Relaxed crystal structures

Al3Si4Sb3 (R-3m), relaxed in r2SCAN+rVV10:
{"group": "R-3m", "cell": {"a": 3.926, "c": 53.97}, "sites": [["Al", "3a", 0, 0, 0], ["Al", "6c", 0, 0, 0.2743], ["Si", "6c", 0, 0, 0.2287], ["Si", "6c", 0, 0, 0.4512], ["Sb", "3b", 0, 0, 0.5], ["Sb", "6c", 0, 0, 0.3663]]}

Al3Si4Sb3 (Imm2), relaxed in r2SCAN+rVV10:
{"group": "Imm2", "cell": {"a": 4.117, "b": 20.985, "c": 5.841}, "sites": [["Al", "2a", 0, 0, 0.988], ["Sb", "2b", 0.5, 0, 0.2613], ["Al", "4d", 0.5, 0.1125, 0.4693], ["Sb", "4d", 0, 0.108, 0.7492], ["Si", "4d", 0, 0.2105, -0.0021], ["Si", "4d", 0.5, 0.2069, 0.2205]]}

Al3Si4Sb3 (C2), relaxed in r2SCAN+rVV10:
{"group": "I2", "cell": {"a": 9.254, "b": 5.882, "c": 9.32, "beta": 89.69}, "sites": [["Al", "2a", 0, 0, 0], ["Sb", "2b", 0, 0.236, 0.5], ["Si", "4c", 0.3787, -0.031, 0.2071], ["Al", "4c", 0.7966, -0.0575, 0.4158], ["Si", "4c", 0.2, 0.2131, 0.1125], ["Sb", "4c", 0.5938, 0.2054, 0.3016]]}

Al3Si4Sb3 (Pm), relaxed in r2SCAN+rVV10:
{"group": "Pm", "cell": {"a": 6.419, "b": 4.118, "c": 77.095, "beta": 91.11}, "sites": [["Al", "1a", 0, 0, 0], ["Sb", "1b", 0.2611, 0.5, 0.0018], ["Al", "1b", 0.5239, 0.5, 0.0287], ["Sb", "1a", 0.7759, 0, 0.0286], ["Al", "1a", 0.0263, 0, 0.0565], ["Sb", "1b", 0.2827, 0.5, 0.0565], ["Al", "1b", 0.5323, 0.5, 0.0846], ["Sb", "1a", 0.7896, 0, 0.0846], ["Al", "1a", 0.0387, 0, 0.1127], ["Sb", "1b", 0.296, 0.5, 0.1127], ["Al", "1b", 0.5452, 0.5, 0.1408], ["Sb", "1a", 0.8026, 0, 0.1408], ["Al", "1a", 0.0517, 0, 0.1689], ["Sb", "1b", 0.3091, 0.5, 0.1689], ["Al", "1b", 0.5582, 0.5, 0.197], ["Sb", "1a", 0.8156, 0, 0.197], ["Al", "1a", 0.0647, 0, 0.2251], ["Sb", "1b", 0.3221, 0.5, 0.2251], ["Al", "1b", 0.5712, 0.5, 0.2532], ["Sb", "1a", 0.8286, 0, 0.2532], ["Al", "1a", 0.0778, 0, 0.2813], ["Sb", "1b", 0.3351, 0.5, 0.2813], ["Al", "1b", 0.5843, 0.5, 0.3094], ["Sb", "1a", 0.8416, 0, 0.3094], ["Al", "1a", 0.0908, 0, 0.3375], ["Sb", "1b", 0.3481, 0.5, 0.3375], ["Al", "1b", 0.5973, 0.5, 0.3656], ["Sb", "1a", 0.8546, 0, 0.3656], ["Al", "1a", 0.1038, 0, 0.3938], ["Sb", "1b", 0.3611, 0.5, 0.3937], ["Al", "1b", 0.6103, 0.5, 0.4218], ["Sb", "1a", 0.8676, 0, 0.4219], ["Al", "1a", 0.1168, 0, 0.45], ["Sb", "1b", 0.3741, 0.5, 0.4499], ["Al", "1b", 0.6233, 0.5, 0.478], ["Sb", "1a", 0.8806, 0, 0.4781], ["Al", "1a", 0.1298, 0, 0.5062], ["Sb", "1b", 0.3871, 0.5, 0.5061], ["Al", "1b", 0.6363, 0.5, 0.5342], ["Sb", "1a", 0.8937, 0, 0.5343], ["Al", "1a", 0.1428, 0, 0.5625], ["Sb", "1b", 0.4, 0.5, 0.5623], ["Al", "1b", 0.6498, 0.5, 0.5903], ["Sb", "1a", 0.9063, 0, 0.5906], ["Al", "1a", 0.1597, 0, 0.6185], ["Sb", "1b", 0.4118, 0.5, 0.6182], ["Al", "1b", 0.6517, 0.5, 0.6465], ["Sb", "1a", 0.9116, 0, 0.6456], ["Si", "1a", 0.0231, 0, 0.6783], ["Si", "1b", 0.5292, 0.5, 0.6764], ["Si", "1a", 0.3768, 0, 0.6861], ["Si", "1b", 0.8684, 0.5, 0.6882], ["Si", "1a", 0.3805, 0, 0.717], ["Si", "1b", 0.8808, 0.5, 0.7184], ["Si", "1a", 0.7247, 0, 0.7277], ["Si", "1b", 0.2301, 0.5, 0.7273], ["Si", "1a", 0.7344, 0, 0.7582], ["Si", "1b", 0.2378, 0.5, 0.7579], ["Si", "1a", 0.0831, 0, 0.7676], ["Si", "1b", 0.5828, 0.5, 0.768], ["Si", "1a", 0.0921, 0, 0.7982], ["Si", "1b", 0.5918, 0.5, 0.7985], ["Si", "1a", 0.4388, 0, 0.8082], ["Si", "1b", 0.939, 0.5, 0.8082], ["Si", "1a", 0.4481, 0, 0.8387], ["Si", "1b", 0.9478, 0.5, 0.8387], ["Si", "1a", 0.7947, 0, 0.8486], ["Si", "1b", 0.295, 0.5, 0.8484], ["Si", "1a", 0.8038, 0, 0.8792], ["Si", "1b", 0.3039, 0.5, 0.8788], ["Si", "1a", 0.1525, 0, 0.8887], ["Si", "1b", 0.6489, 0.5, 0.889], ["Si", "1a", 0.162, 0, 0.9192], ["Si", "1b", 0.6574, 0.5, 0.9196], ["Si", "1a", 0.5062, 0, 0.9298], ["Si", "1b", 0.0067, 0.5, 0.9284], ["Si", "1a", 0.5185, 0, 0.9607], ["Si", "1b", 0.0126, 0.5, 0.9587], ["Si", "1a", 0.8678, 0, 0.9697], ["Si", "1b", 0.3564, 0.5, 0.9693]]}

Al3Si4Sb3 (P3), relaxed in r2SCAN+rVV10:
{"group": "P3", "cell": {"a": 7.599, "c": 40.826}, "sites": [["Al", "3d", 0.9634, 0.6691, 0], ["Sb", "1a", 0, 0, 0.0283], ["Sb", "1b", "1/3", "2/3", 0.007], ["Sb", "1c", "2/3", "1/3", 0.0271], ["Al", "1a", 0, 0, 0.0918], ["Al", "1b", "1/3", "2/3", 0.0848], ["Al", "1c", "2/3", "1/3", 0.0909], ["Sb", "3d", 0.3341, -0.0062, 0.11], ["Al", "3d", 0.3338, -0.0056, 0.1756], ["Sb", "3d", 0.6706, 0.0035, 0.1968], ["Al", "3d", 0.6684, 0.0013, 0.2624], ["Sb", "1a", 0, 0, 0.2841], ["Sb", "1b", "1/3", "2/3", 0.283], ["Sb", "1c", "2/3", "1/3", 0.2837], ["Al", "1a", 0, 0, 0.3497], ["Al", "1b", "1/3", "2/3", 0.3487], ["Al", "1c", "2/3", "1/3", 0.3492], ["Sb", "3d", 0.3344, -0.0004, 0.3703], ["Al", "3d", 0.3351, -0.0004, 0.436], ["Sb", "3d", 0.6704, 0.0003, 0.4571], ["Al", "3d", 0.6834, 0.0005, 0.5228], ["Sb", "1a", 0, 0, 0.5525], ["Sb", "1b", "1/3", "2/3", 0.5392], ["Sb", "1c", "2/3", "1/3", 0.5397], ["Al", "1a", 0, 0, 0.6319], ["Al", "1b", "1/3", "2/3", 0.6032], ["Al", "1c", "2/3", "1/3", 0.6039], ["Sb", "3d", 0.3623, -0.0016, 0.6292], ["Si", "1a", 0, 0, 0.692], ["Si", "3d", 0.4822, 0.0006, 0.69], ["Si", "1b", "1/3", "2/3", 0.7091], ["Si", "3d", 0.8467, 0.6663, 0.7105], ["Si", "1b", "1/3", "2/3", 0.767], ["Si", "3d", 0.8384, 0.6634, 0.7681], ["Si", "1c", "2/3", "1/3", 0.7886], ["Si", "3d", 0.1626, 0.3339, 0.787], ["Si", "1c", "2/3", "1/3", 0.846], ["Si", "3d", 0.1695, 0.3337, 0.8447], ["Si", "1a", 0, 0, 0.8641], ["Si", "3d", 0.4945, -0.0016, 0.8648], ["Si", "1a", 0, 0, 0.9215], ["Si", "3d", 0.4912, 0.0058, 0.9226], ["Si", "1b", "1/3", "2/3", 0.9392], ["Si", "3d", 0.851, 0.6711, 0.9429]]}

Al3Si4Sb3 (P3), relaxed in r2SCAN+rVV10:
{"group": "P3", "cell": {"a": 7.585, "c": 40.917}, "sites": [["Al", "3d", 0.6889, 0.6674, 0], ["Sb", "3d", 0.651, -0.0148, 0.0225], ["Al", "3d", 0.6597, -0.0071, 0.0877], ["Sb", "1a", 0, 0, 0.1079], ["Sb", "1b", "1/3", "2/3", 0.1114], ["Sb", "1c", "2/3", "1/3", 0.1079], ["Al", "1a", 0, 0, 0.1734], ["Al", "1b", "1/3", "2/3", 0.1759], ["Al", "1c", "2/3", "1/3", 0.1734], ["Sb", "3d", 0.3334, 0.0023, 0.1957], ["Al", "3d", 0.3334, 0.0013, 0.2608], ["Sb", "3d", 0.6659, -0.0009, 0.2823], ["Al", "3d", 0.6668, -0.0002, 0.3478], ["Sb", "3d", 0.3339, 0.0001, 0.3694], ["Al", "3d", 0.3346, -0.0001, 0.4345], ["Sb", "1a", 0, 0, 0.455], ["Sb", "1b", "1/3", "2/3", 0.4566], ["Sb", "1c", "2/3", "1/3", 0.4564], ["Al", "1a", 0, 0, 0.5197], ["Al", "1b", "1/3", "2/3", 0.522], ["Al", "1c", "2/3", "1/3", 0.5217], ["Sb", "3d", 0.6715, 0.0006, 0.5426], ["Al", "3d", 0.6708, 0.0019, 0.6079], ["Sb", "3d", 0.3419, -0.0024, 0.63], ["Si", "1a", 0, 0, 0.6858], ["Si", "3d", 0.4739, 0.003, 0.6907], ["Si", "1b", "1/3", "2/3", 0.7086], ["Si", "3d", 0.8606, 0.6762, 0.7093], ["Si", "1b", "1/3", "2/3", 0.7664], ["Si", "3d", 0.8462, 0.6657, 0.7667], ["Si", "1c", "2/3", "1/3", 0.7864], ["Si", "3d", 0.1548, 0.3333, 0.7862], ["Si", "1c", "2/3", "1/3", 0.8439], ["Si", "3d", 0.1551, 0.3331, 0.8437], ["Si", "1a", 0, 0, 0.8633], ["Si", "3d", 0.5121, -0.0009, 0.8633], ["Si", "1a", 0, 0, 0.9206], ["Si", "3d", 0.5301, 0.0108, 0.9213], ["Si", "1b", "1/3", "2/3", 0.932], ["Si", "3d", 0.8049, 0.6716, 0.9421]]}

Al3Si4Sb3 (P21), relaxed in r2SCAN+rVV10:
{"group": "P2_1", "cell": {"a": 7.492, "b": 7.387, "c": 37.564, "beta": 92.95}, "sites": [["Al", "2a", 0.0911, 0.0019, 0.0288], ["Sb", "2a", 0.0909, 0.3709, 0.0286], ["Al", "2a", 0.4238, 0.5019, 0.0288], ["Sb", "2a", 0.424, 0.871, 0.0287], ["Al", "2a", 0.6059, 0.0019, 0.0862], ["Sb", "2a", 0.6056, 0.371, 0.0863], ["Al", "2a", 0.9385, 0.5019, 0.086], ["Sb", "2a", 0.9388, 0.8708, 0.0862], ["Al", "2a", 0.121, 0.0019, 0.1436], ["Sb", "2a", 0.1203, 0.3708, 0.1434], ["Al", "2a", 0.4533, 0.5019, 0.1439], ["Sb", "2a", 0.454, 0.8709, 0.1437], ["Al", "2a", 0.6362, 0.0022, 0.2011], ["Sb", "2a", 0.6348, 0.3711, 0.2015], ["Al", "2a", 0.9674, 0.5022, 0.2007], ["Sb", "2a", 0.969, 0.8709, 0.2011], ["Al", "2a", 0.154, 0.0037, 0.258], ["Sb", "2a", 0.1479, 0.3703, 0.258], ["Al", "2a", 0.4798, 0.5036, 0.2588], ["Sb", "2a", 0.486, 0.8707, 0.2587], ["Al", "2a", 0.6599, 0, 0.3174], ["Sb", "2a", 0.6655, 0.3696, 0.3157], ["Al", "2a", 1.0032, 0.5001, 0.3163], ["Sb", "2a", 0.9962, 0.8695, 0.3145], ["Si", "2a", 0.182, 0.4326, 0.371], ["Si", "2a", 0.1855, 0.9278, 0.3733], ["Si", "2a", 0.506, 0.4282, 0.3746], ["Si", "2a", 0.5091, 0.9328, 0.3723], ["Si", "2a", 0.1112, 0.1832, 0.4054], ["Si", "2a", 0.1206, 0.6771, 0.4076], ["Si", "2a", 0.5813, 0.1774, 0.4098], ["Si", "2a", 0.5912, 0.6833, 0.4076], ["Si", "2a", 0.3487, 0.1802, 0.4481], ["Si", "2a", 0.3621, 0.6799, 0.4479], ["Si", "2a", 0.8623, 0.1804, 0.4405], ["Si", "2a", 0.8661, 0.6806, 0.4409], ["Si", "2a", 0.3634, 0.431, 0.4845], ["Si", "2a", 0.3647, 0.9292, 0.4843], ["Si", "2a", 0.8754, 0.4294, 0.4789], ["Si", "2a", 0.878, 0.9315, 0.479]]}

Al3Si4Sb3 (P1), relaxed in r2SCAN+rVV10:
{"group": "P1", "cell": {"a": 7.518, "b": 7.459, "c": 38.468, "alpha": 91.16, "beta": 91.28, "gamma": 107.38}, "sites": [["Si", "1a", 0.624, 0.489, 0.0177], ["Si", "1a", 0.132, 0.4806, 0.0135], ["Si", "1a", 0.2656, 0.0183, 0.0273], ["Si", "1a", 0.7626, 0.0236, 0.0289], ["Si", "1a", 0.5639, 0.1988, 0.0458], ["Si", "1a", 0.0683, 0.1952, 0.0424], ["Si", "1a", 0.1919, 0.7247, 0.0547], ["Si", "1a", 0.6953, 0.7405, 0.0595], ["Si", "1a", 0.9478, 0.7016, 0.0932], ["Si", "1a", 0.4346, 0.7218, 0.093], ["Si", "1a", 0.0946, 0.241, 0.1024], ["Si", "1a", 0.5753, 0.2537, 0.1066], ["Si", "1a", 0.3862, 0.4376, 0.1216], ["Si", "1a", 0.8888, 0.4049, 0.1212], ["Si", "1a", 0.0831, 0.9597, 0.1313], ["Si", "1a", 0.4081, 0.9674, 0.1307], ["Sb", "1a", 0.5424, 0.8927, 0.1885], ["Sb", "1a", -0.0044, 0.4016, 0.1863], ["Al", "1a", 0.9214, 0.0222, 0.1842], ["Al", "1a", 0.3715, 0.5195, 0.1833], ["Sb", "1a", 0.0309, 0.9065, 0.2433], ["Sb", "1a", 0.5055, 0.4027, 0.2409], ["Al", "1a", 0.4039, 0.0294, 0.2429], ["Al", "1a", 0.8763, 0.5352, 0.2426], ["Sb", "1a", 0.5349, 0.9129, 0.2998], ["Sb", "1a", 0.0219, 0.4155, 0.2983], ["Al", "1a", 0.9072, 0.0412, 0.2994], ["Al", "1a", 0.395, 0.5387, 0.2984], ["Sb", "1a", 0.0403, 0.9234, 0.3562], ["Sb", "1a", 0.5337, 0.4227, 0.3553], ["Al", "1a", 0.4129, 0.048, 0.3561], ["Al", "1a", 0.9071, 0.5488, 0.3556], ["Sb", "1a", 0.5477, 0.9313, 0.4129], ["Sb", "1a", 0.0446, 0.432, 0.4124], ["Al", "1a", 0.9205, 0.0573, 0.4128], ["Al", "1a", 0.4179, 0.5566, 0.4125], ["Sb", "1a", 0.0558, 0.9405, 0.4697], ["Sb", "1a", 0.5546, 0.4404, 0.4694], ["Al", "1a", 0.4286, 0.0656, 0.4695], ["Al", "1a", 0.9278, 0.5658, 0.4694], ["Sb", "1a", 0.5642, 0.9489, 0.5263], ["Sb", "1a", 0.0644, 0.4491, 0.5263], ["Al", "1a", 0.937, 0.0744, 0.5264], ["Al", "1a", 0.4376, 0.5743, 0.5265], ["Sb", "1a", 0.0723, 0.9577, 0.5832], ["Sb", "1a", 0.5743, 0.4579, 0.5835], ["Al", "1a", 0.4452, 0.0831, 0.5829], ["Al", "1a", 0.9474, 0.583, 0.5833], ["Sb", "1a", 0.5801, 0.9664, 0.6397], ["Sb", "1a", 0.0847, 0.4663, 0.6401], ["Al", "1a", 0.9529, 0.0917, 0.6399], ["Al", "1a", 0.458, 0.5917, 0.6406], ["Sb", "1a", 0.0865, 0.9748, 0.6969], ["Sb", "1a", 0.5964, 0.4751, 0.6976], ["Al", "1a", 0.4591, 0.1008, 0.696], ["Al", "1a", 0.969, 0.6004, 0.6971], ["Sb", "1a", 0.5897, 0.9839, 0.7528], ["Sb", "1a", 0.1108, 0.4816, 0.7532], ["Al", "1a", 0.9627, 0.1092, 0.7532], ["Al", "1a", 0.4818, 0.6116, 0.7548], ["Sb", "1a", 0.0911, 0.9884, 0.81], ["Sb", "1a", 0.63, 0.4856, 0.81], ["Al", "1a", 0.4705, 0.1126, 0.81], ["Al", "1a", 1.0068, 0.6082, 0.8115], ["Si", "1a", 0.9196, 0.0313, 0.8669], ["Si", "1a", 0.5943, 0.0231, 0.8632], ["Si", "1a", 0.623, 0.5571, 0.8763], ["Si", "1a", 0.1216, 0.5832, 0.8716], ["Si", "1a", 0.9207, 0.7476, 0.8931], ["Si", "1a", 0.43, 0.7413, 0.8891], ["Si", "1a", 0.0626, 0.2964, 0.9027], ["Si", "1a", 0.5714, 0.2649, 0.9024], ["Si", "1a", 0.8159, 0.2678, 0.9407], ["Si", "1a", 0.3131, 0.2524, 0.9362], ["Si", "1a", 0.4455, 0.7933, 0.9499], ["Si", "1a", 0.9406, 0.7968, 0.9533], ["Si", "1a", 0.7434, 0.9742, 0.9682], ["Si", "1a", 0.2467, 0.9686, 0.9666], ["Si", "1a", 0.3851, 0.5036, 0.9781], ["Si", "1a", 0.8764, 0.5113, 0.9821]]}

Al3Si4Sb3 (Pc), relaxed in r2SCAN+rVV10:
{"group": "Pc", "cell": {"a": 37.676, "b": 7.583, "c": 7.272, "beta": 92.81}, "sites": [["Al", "2a", 0.999, 0.168, 0], ["Sb", "2a", 0.0008, 0.1689, 0.3767], ["Al", "2a", 0.0571, 0.3392, 0.5262], ["Sb", "2a", 0.0572, 0.3325, 0.896], ["Al", "2a", 0.1143, 0.1646, 0.0388], ["Sb", "2a", 0.1138, 0.1665, 0.4101], ["Al", "2a", 0.1712, 0.3342, 0.5529], ["Sb", "2a", 0.1713, 0.3343, 0.9246], ["Al", "2a", 0.2286, 0.1662, 0.0674], ["Sb", "2a", 0.2284, 0.1653, 0.439], ["Al", "2a", 0.2857, 0.3336, 0.5819], ["Sb", "2a", 0.2858, 0.3349, 0.9535], ["Al", "2a", 0.3431, 0.1664, 0.0964], ["Sb", "2a", 0.343, 0.1652, 0.4681], ["Al", "2a", 0.4002, 0.3337, 0.611], ["Sb", "2a", 0.4003, 0.3347, 0.9826], ["Al", "2a", 0.4575, 0.1659, 0.1256], ["Sb", "2a", 0.4575, 0.1656, 0.4972], ["Al", "2a", 0.5146, 0.3352, 0.6404], ["Sb", "2a", 0.5149, 0.3337, 1.0119], ["Al", "2a", 0.5715, 0.161, 0.1568], ["Sb", "2a", 0.5717, 0.1673, 0.5266], ["Al", "2a", 0.6301, 0.3311, 0.6601], ["Sb", "2a", 0.6276, 0.3322, 0.0356], ["Si", "2a", 0.6883, 0.255, 0.1995], ["Si", "2a", 0.687, 0.2509, 0.5342], ["Si", "2a", 0.7202, 0.0019, 0.118], ["Si", "2a", 0.7224, 0.5018, 0.1212], ["Si", "2a", 0.7587, -0.0095, 0.3778], ["Si", "2a", 0.76, 0.5144, 0.3806], ["Si", "2a", 0.7933, 0.2518, 0.3941], ["Si", "2a", 0.7977, 0.2467, 0.8827], ["Si", "2a", 0.8354, 0.2491, 0.6419], ["Si", "2a", 0.831, 0.2521, 0.1534], ["Si", "2a", 0.8688, -0.0135, 0.6593], ["Si", "2a", 0.87, 0.5104, 0.6558], ["Si", "2a", 0.9064, -0.0079, 0.4183], ["Si", "2a", 0.9085, 0.501, 0.4151], ["Si", "2a", 0.9398, 0.2439, 0.5096], ["Si", "2a", 0.9424, 0.2504, 0.845]]}

Al3Si4Sb3 (Pm), no spin, relaxed in r2SCAN+rVV10:
{"group": "Pm", "cell": {"a": 6.428, "b": 4.116, "c": 38.718, "beta": 86.36}, "sites": [["Al", "1a", 0, 0, 0], ["Sb", "1b", 0.2597, 0.5, 0.0034], ["Al", "1b", 0.4956, 0.5, 0.0571], ["Sb", "1a", 0.7477, 0, 0.057], ["Al", "1a", 0.9705, 0, 0.1126], ["Sb", "1b", 0.2268, 0.5, 0.1125], ["Al", "1b", 0.4486, 0.5, 0.1685], ["Sb", "1a", 0.7058, 0, 0.1686], ["Al", "1a", 0.927, 0, 0.2246], ["Sb", "1b", 0.1843, 0.5, 0.2246], ["Al", "1b", 0.4056, 0.5, 0.2806], ["Sb", "1a", 0.6629, 0, 0.2807], ["Al", "1a", 0.8841, 0, 0.3368], ["Sb", "1b", 0.1415, 0.5, 0.3366], ["Al", "1b", 0.3628, 0.5, 0.3927], ["Sb", "1a", 0.62, 0, 0.3928], ["Al", "1a", 0.8413, 0, 0.4489], ["Sb", "1b", 0.0986, 0.5, 0.4486], ["Al", "1b", 0.3205, 0.5, 0.5045], ["Sb", "1a", 0.5767, 0, 0.505], ["Al", "1a", 0.8025, 0, 0.5606], ["Sb", "1b", 0.0549, 0.5, 0.5601], ["Al", "1b", 0.2663, 0.5, 0.6166], ["Sb", "1a", 0.5273, 0, 0.6147], ["Si", "1a", 0.6078, 0, 0.6799], ["Si", "1b", 0.1151, 0.5, 0.6763], ["Si", "1a", 0.9527, 0, 0.6959], ["Si", "1b", 0.4435, 0.5, 0.6994], ["Si", "1a", 0.9254, 0, 0.7576], ["Si", "1b", 0.4252, 0.5, 0.7596], ["Si", "1a", 0.2612, 0, 0.7782], ["Si", "1b", 0.763, 0.5, 0.778], ["Si", "1a", 0.2407, 0, 0.839], ["Si", "1b", 0.7396, 0.5, 0.8391], ["Si", "1a", 0.5764, 0, 0.8595], ["Si", "1b", 0.0774, 0.5, 0.8576], ["Si", "1a", 0.5576, 0, 0.9213], ["Si", "1b", 0.053, 0.5, 0.9178], ["Si", "1a", 0.8968, 0, 0.9397], ["Si", "1b", 0.3868, 0.5, 0.9385]]}

Al3Si4Sb3 (P1), no spin, relaxed in r2SCAN+rVV10:
{"group": "P1", "cell": {"a": 7.479, "b": 7.45, "c": 19.56, "alpha": 90.04, "beta": 95.64, "gamma": 107.54}, "sites": [["Si", "1a", 0.149, 0.489, 0.0348], ["Si", "1a", 0.6442, 0.522, 0.0412], ["Si", "1a", 0.2981, 0.0322, 0.0555], ["Si", "1a", 0.7782, 0.0454, 0.0684], ["Si", "1a", 0.5975, 0.2332, 0.0956], ["Si", "1a", 0.0987, 0.1961, 0.093], ["Si", "1a", 0.294, 0.749, 0.1121], ["Si", "1a", 0.6211, 0.7608, 0.1159], ["Sb", "1a", 0.7772, 0.6841, 0.2294], ["Sb", "1a", 0.2272, 0.1926, 0.2218], ["Al", "1a", 0.1536, 0.8122, 0.2175], ["Al", "1a", 0.6029, 0.3113, 0.2178], ["Sb", "1a", 0.2873, 0.6998, 0.3353], ["Sb", "1a", 0.7591, 0.1956, 0.3317], ["Al", "1a", 0.6619, 0.8229, 0.3368], ["Al", "1a", 0.1308, 0.3281, 0.333], ["Sb", "1a", 0.8159, 0.7066, 0.4488], ["Sb", "1a", 0.2965, 0.2092, 0.4432], ["Al", "1a", 0.189, 0.835, 0.4474], ["Al", "1a", 0.671, 0.3325, 0.4452], ["Sb", "1a", 0.8292, 0.2176, 0.5584], ["Sb", "1a", 0.3461, 0.7183, 0.5603], ["Al", "1a", 0.2023, 0.3441, 0.5555], ["Al", "1a", 0.7197, 0.8431, 0.5605], ["Sb", "1a", 0.3566, 0.2278, 0.6675], ["Sb", "1a", 0.8817, 0.7256, 0.6716], ["Al", "1a", 0.7317, 0.3527, 0.6709], ["Al", "1a", 0.2535, 0.8561, 0.673], ["Sb", "1a", 0.8822, 0.2347, 0.7844], ["Sb", "1a", 0.4225, 0.7303, 0.7818], ["Al", "1a", 0.2615, 0.3575, 0.7805], ["Al", "1a", 0.8001, 0.8534, 0.7868], ["Si", "1a", 0.7328, 0.2779, 0.8977], ["Si", "1a", 0.405, 0.2659, 0.8848], ["Si", "1a", 0.4364, 0.7983, 0.9128], ["Si", "1a", 0.9344, 0.8272, 0.9057], ["Si", "1a", 0.7424, 0.9924, 0.9489], ["Si", "1a", 0.2514, 0.9861, 0.936], ["Si", "1a", 0.8858, 0.5457, 0.9703], ["Si", "1a", 0.3852, 0.5014, 0.9621]]}

Al3Si4Sb3 (Pca21), relaxed in r2SCAN+rVV10:
{"group": "Pca2_1", "cell": {"a": 7.571, "b": 38.819, "c": 6.927}, "sites": [["Al", "4a", 0.0346, 0.1908, 0], ["Al", "4a", 0.0635, 0.7539, 0.0143], ["Al", "4a", 0.0727, 0.3037, 0.0137], ["Al", "4a", 0.0769, 0.6411, 0.0142], ["Al", "4a", 0.0797, 0.4159, 0.0146], ["Al", "4a", 0.0807, 0.5284, 0.0148], ["Si", "4a", 0.1112, 0.8663, 0.4567], ["Si", "4a", 0.1141, 0.1283, 0.4552], ["Si", "4a", 0.1196, 0.0302, 0.7962], ["Si", "4a", 0.1212, 0.969, 0.7982], ["Si", "4a", 0.13, 0.0493, 0.1248], ["Si", "4a", 0.1307, 0.9484, 0.1269], ["Si", "4a", 0.1303, 0.1093, 0.1253], ["Si", "4a", 0.1381, 0.887, 0.1311], ["Sb", "4a", 0.0863, 0.5278, 0.3947], ["Sb", "4a", 0.0873, 0.4155, 0.3945], ["Sb", "4a", 0.0902, 0.64, 0.3939], ["Sb", "4a", 0.0952, 0.303, 0.3928], ["Sb", "4a", 0.1071, 0.7509, 0.3896], ["Sb", "4a", 0.1275, 0.1934, 0.3731]]}
